Relaxed structures: P2/c GdTaO4(001) on F-43m SiGe(110)

3 cells of GdTaO4(001) on 4 of SiGe(110), with [010] along [001]; the film is strained by +1.4% and +1.3% in the plane and −0.8% along its normal. The learned potential PET-MAD placed the film on the substrate, for up to three pairs of terminations. DFT then relaxed up to 6 Å on each side of the interface, with the rest of the substrate held and the rest of the film rigid, and the same atoms of each slab alone.

The interface (21 Gd, 48 Ge, 8 H, 84 O, 48 Si and 21 Ta atoms), relaxed in r2SCAN+rVV10:
230
Lattice="0 5.5305 0 -15.6426 0 0 0 0 56" pbc="T T F"
H -15.629 0.519 7.034
H -11.718 0.519 7.034
H -7.807 0.519 7.034
H -3.897 0.519 7.034
H -13.681 3.64 7.004
H -9.77 3.64 7.004
H -5.859 3.64 7.004
H -1.949 3.64 7.004
Si -15.635 1.399 8.241
Si -11.725 1.399 8.241
Si -7.814 1.399 8.241
Si -3.903 1.399 8.241
Ge -13.68 2.748 8.256
Ge -9.769 2.748 8.256
Ge -5.858 2.748 8.256
Ge -1.948 2.748 8.256
Ge -15.635 0.002 10.176
Ge -11.725 0.002 10.176
Ge -7.814 0.002 10.176
Ge -3.903 0.002 10.176
Si -13.681 4.153 10.175
Si -9.771 4.153 10.175
Si -5.86 4.153 10.175
Si -1.95 4.153 10.175
Si -15.64 1.384 12.129
Si -11.729 1.384 12.129
Si -7.819 1.384 12.129
Si -3.908 1.384 12.129
Ge -13.683 2.767 12.131
Ge -9.773 2.767 12.131
Ge -5.862 2.767 12.131
Ge -1.952 2.767 12.131
Ge -11.732 0 14.085
Ge -7.821 0 14.085
Ge -3.911 0 14.085
Ge 0 0 14.085
Si -13.687 4.148 14.085
Si -9.777 4.148 14.085
Si -5.866 4.148 14.085
Si -1.955 4.148 14.085
Si -11.732 1.383 16.04
Si -7.821 1.383 16.04
Si -3.911 1.383 16.04
Si 0 1.383 16.04
Ge -13.687 2.765 16.04
Ge -9.777 2.765 16.04
Ge -5.866 2.765 16.04
Ge -1.955 2.765 16.04
Ge -11.732 0 17.995
Ge -7.821 0 17.995
Ge -3.911 0 17.995
Ge 0 0 17.995
Si -13.687 4.148 17.995
Si -9.777 4.148 17.995
Si -5.866 4.148 17.995
Si -1.955 4.148 17.995
Si -11.732 1.383 19.951
Si -7.821 1.383 19.951
Si -3.911 1.383 19.951
Si 0 1.383 19.951
Ge -13.687 2.765 19.951
Ge -9.777 2.765 19.951
Ge -5.866 2.765 19.951
Ge -1.955 2.765 19.951
Ge -11.732 0 21.906
Ge -7.821 0 21.906
Ge -3.911 0 21.906
Ge 0 0 21.906
Si -13.687 4.148 21.906
Si -9.777 4.148 21.906
Si -5.866 4.148 21.906
Si -1.955 4.148 21.906
Si -11.732 1.383 23.861
Si -7.821 1.383 23.861
Si -3.911 1.383 23.861
Si 0 1.383 23.861
Ge -13.687 2.765 23.861
Ge -9.777 2.765 23.861
Ge -5.866 2.765 23.861
Ge -1.955 2.765 23.861
Ge -11.712 0.021 25.82
Si -13.649 4.13 25.841
Si -9.77 4.156 25.83
Si -5.834 4.164 25.783
Si -1.972 4.165 25.776
Ge -15.627 5.486 25.785
Ge -7.796 5.52 25.834
Ge -3.909 0.044 25.861
Si -0.011 1.378 27.683
Ge -5.837 2.805 27.728
Ge -1.951 2.764 27.681
Si -11.691 1.327 27.834
Si -7.778 1.404 27.779
Ge -13.683 2.703 27.794
Ge -9.736 2.756 27.792
Si -3.896 1.385 27.886
Ge -11.66 4.969 29.293
Si -1.844 4.202 29.549
Si -6.063 4.26 29.618
Ge -0.005 0.264 29.744
Si -9.445 4.129 29.74
Si -13.863 4.161 29.672
Ge -3.749 0.115 29.966
Ge -7.811 0.383 29.952
O -6.59 3.25 30.84
O -1.591 3.196 30.868
O -14.068 3.39 31.203
O -12.1 1.199 31.261
O -9.274 3.376 31.261
O -4.093 3.199 31.79
Ta -7.802 2.292 32.147
Ta -2.745 2.106 32.17
Gd -0.297 4.651 32.336
Gd -10.586 5.266 32.312
Ta -13.08 2.198 32.382
Gd -5.369 4.954 32.421
O -11.855 3.461 33.026
O -9.274 1.452 33.277
O -1.6 3.115 33.32
O -6.843 3.409 33.312
O -1.659 0.506 33.474
O -6.881 0.791 33.532
O -4.026 1.228 33.518
O -14.449 1.277 33.46
O -12.018 0.813 33.782
O -14.503 4.135 34.03
O -9.408 4.357 34.077
O -4.215 4.225 34.233
Ta -8.143 5.517 34.831
Gd -5.527 2.426 34.901
Gd -10.721 2.523 34.864
Ta -2.948 5.446 34.865
Ta -13.385 5.453 34.87
Gd -0.328 2.381 34.955
O -12.19 4.259 35.658
O -7.011 4.337 35.694
O -1.72 4.273 35.676
O -14.716 0.625 36.14
O -9.498 0.706 36.105
O -4.272 0.669 36.182
O -1.919 1.342 36.207
O -7.134 1.396 36.209
O -12.36 1.355 36.251
O -14.888 3.286 36.75
O -9.674 3.286 36.75
O -4.46 3.286 36.75
Ta -13.674 2.072 37.508
Ta -8.459 2.072 37.508
Ta -3.245 2.072 37.508
Gd -11.065 5.077 37.512
Gd -5.851 5.077 37.512
Gd -0.637 5.077 37.512
O -12.454 3.285 38.267
O -7.24 3.285 38.267
O -2.026 3.285 38.267
O -12.639 0.661 38.841
O -7.425 0.661 38.841
O -2.21 0.661 38.841
O -15.018 1.369 38.803
O -9.804 1.369 38.803
O -4.589 1.369 38.803
O -15.202 4.275 39.375
O -9.988 4.275 39.375
O -4.774 4.275 39.375
Gd -11.38 2.483 40.133
Gd -6.166 2.483 40.133
Gd -0.951 2.483 40.133
Ta -13.984 5.487 40.133
Ta -8.77 5.487 40.133
Ta -3.556 5.487 40.133
O -12.767 4.274 40.89
O -7.553 4.274 40.89
O -2.338 4.274 40.89
O -15.329 0.659 41.429
O -10.114 0.659 41.429
O -4.9 0.659 41.429
O -12.951 1.369 41.464
O -7.737 1.369 41.464
O -2.523 1.369 41.464
O -15.516 3.286 41.997
O -10.301 3.286 41.997
O -5.087 3.286 41.997
Ta -14.301 2.072 42.755
Ta -9.087 2.072 42.755
Ta -3.873 2.072 42.755
Gd -11.693 5.077 42.758
Gd -6.479 5.077 42.758
Gd -1.265 5.077 42.758
O -13.082 3.285 43.513
O -7.868 3.285 43.513
O -2.654 3.285 43.513
O -10.436 1.327 43.982
O -5.222 1.327 43.982
O -0.007 1.327 43.982
O -13.269 0.675 44.124
O -8.055 0.675 44.124
O -2.841 0.675 44.124
O -10.577 4.207 44.574
O -5.363 4.207 44.574
O -0.149 4.207 44.574
Gd -12.003 2.464 45.368
Gd -6.789 2.464 45.368
Gd -1.575 2.464 45.368
Ta -14.634 5.444 45.358
Ta -9.42 5.444 45.358
Ta -4.206 5.444 45.358
O -13.415 4.223 46.147
O -8.201 4.223 46.147
O -2.987 4.223 46.147
O -10.794 0.721 46.452
O -5.58 0.721 46.452
O -0.365 0.721 46.452
O -13.52 1.258 46.88
O -8.306 1.258 46.88
O -3.091 1.258 46.88
O -10.978 3.374 47.243
O -5.764 3.374 47.243
O -0.55 3.374 47.243
Gd -12.203 5.072 47.903
Gd -6.988 5.072 47.903
Gd -1.774 5.072 47.903
Ta -14.853 2.227 47.978
Ta -9.639 2.227 47.978
Ta -4.425 2.227 47.978
O -13.732 3.43 48.811
O -8.518 3.43 48.811
O -3.304 3.43 48.811
O -10.531 1.027 49.039
O -5.317 1.027 49.039
O -0.102 1.027 49.039

The strained slab of P2/c GdTaO4(001) alone (21 Gd, 84 O and 21 Ta atoms), relaxed in r2SCAN+rVV10:
126
Lattice="0 5.5305 0 -15.6426 0 0 0 0 32" pbc="T T F"
O -12.183 1.054 7.053
O -6.969 1.054 7.053
O -1.754 1.054 7.053
O -14.173 3.428 7.292
O -8.959 3.428 7.292
O -3.744 3.428 7.292
Ta -13.036 2.248 8.137
Ta -7.822 2.249 8.137
Ta -2.608 2.248 8.137
Gd -10.463 5.11 8.148
Gd -5.249 5.11 8.149
Gd -0.035 5.11 8.149
O -11.699 3.414 8.84
O -6.485 3.414 8.84
O -1.271 3.414 8.84
O -14.379 1.298 9.244
O -9.165 1.299 9.244
O -3.95 1.298 9.244
O -11.903 0.77 9.641
O -6.688 0.769 9.641
O -1.474 0.769 9.641
O -14.468 4.267 9.95
O -9.254 4.267 9.95
O -4.04 4.267 9.95
Gd -10.675 2.499 10.743
Gd -5.461 2.499 10.743
Gd -0.247 2.499 10.743
Ta -13.267 5.497 10.753
Ta -8.053 5.497 10.754
Ta -2.839 5.497 10.753
O -12.118 4.251 11.53
O -6.904 4.251 11.53
O -1.69 4.251 11.53
O -14.63 0.715 11.994
O -9.416 0.715 11.994
O -4.202 0.715 11.995
O -12.255 1.369 12.136
O -7.04 1.369 12.136
O -1.826 1.369 12.136
O -14.813 3.321 12.618
O -9.599 3.321 12.618
O -4.385 3.321 12.618
Ta -13.599 2.107 13.376
Ta -8.384 2.107 13.376
Ta -3.17 2.107 13.376
Gd -10.991 5.112 13.379
Gd -5.776 5.112 13.379
Gd -0.562 5.112 13.379
O -12.379 3.32 14.134
O -7.165 3.32 14.134
O -1.951 3.32 14.134
O -12.564 0.696 14.709
O -7.35 0.696 14.709
O -2.135 0.696 14.709
O -14.943 1.404 14.671
O -9.729 1.404 14.671
O -4.514 1.404 14.671
O -15.127 4.31 15.242
O -9.913 4.31 15.242
O -4.699 4.31 15.242
Gd -11.305 2.518 16
Gd -6.091 2.518 16
Gd -0.876 2.518 16
Ta -13.909 5.523 16.001
Ta -8.695 5.523 16.001
Ta -3.481 5.523 16.001
O -12.692 4.309 16.758
O -7.478 4.309 16.758
O -2.264 4.309 16.758
O -15.254 0.694 17.297
O -10.04 0.694 17.297
O -4.825 0.694 17.297
O -12.876 1.404 17.331
O -7.662 1.404 17.331
O -2.448 1.404 17.331
O -15.441 3.321 17.864
O -10.226 3.321 17.864
O -5.012 3.321 17.864
Ta -14.226 2.107 18.622
Ta -9.012 2.107 18.622
Ta -3.798 2.107 18.622
Gd -11.618 5.112 18.626
Gd -6.404 5.112 18.626
Gd -1.19 5.112 18.626
O -13.007 3.32 19.38
O -7.793 3.32 19.38
O -2.579 3.32 19.38
O -15.575 1.362 19.85
O -10.361 1.362 19.85
O -5.147 1.362 19.85
O -13.194 0.71 19.991
O -7.98 0.71 19.991
O -2.766 0.71 19.991
O -10.502 4.242 20.441
O -5.288 4.242 20.441
O -0.074 4.242 20.441
Gd -11.928 2.499 21.236
Gd -6.714 2.499 21.236
Gd -1.5 2.499 21.236
Ta -14.559 5.479 21.226
Ta -9.345 5.479 21.226
Ta -4.131 5.479 21.226
O -13.34 4.258 22.014
O -8.126 4.258 22.014
O -2.912 4.258 22.014
O -10.719 0.756 22.319
O -5.505 0.756 22.319
O -0.29 0.756 22.319
O -13.445 1.293 22.747
O -8.231 1.293 22.747
O -3.016 1.293 22.747
O -10.903 3.409 23.11
O -5.689 3.409 23.11
O -0.475 3.409 23.11
Ta -14.778 2.262 23.845
Ta -9.564 2.262 23.845
Ta -4.35 2.262 23.845
Gd -12.128 5.107 23.77
Gd -6.913 5.107 23.77
Gd -1.699 5.107 23.77
O -13.657 3.465 24.678
O -8.443 3.465 24.678
O -3.229 3.465 24.678
O -10.456 1.062 24.907
O -5.242 1.062 24.907
O -0.028 1.062 24.907
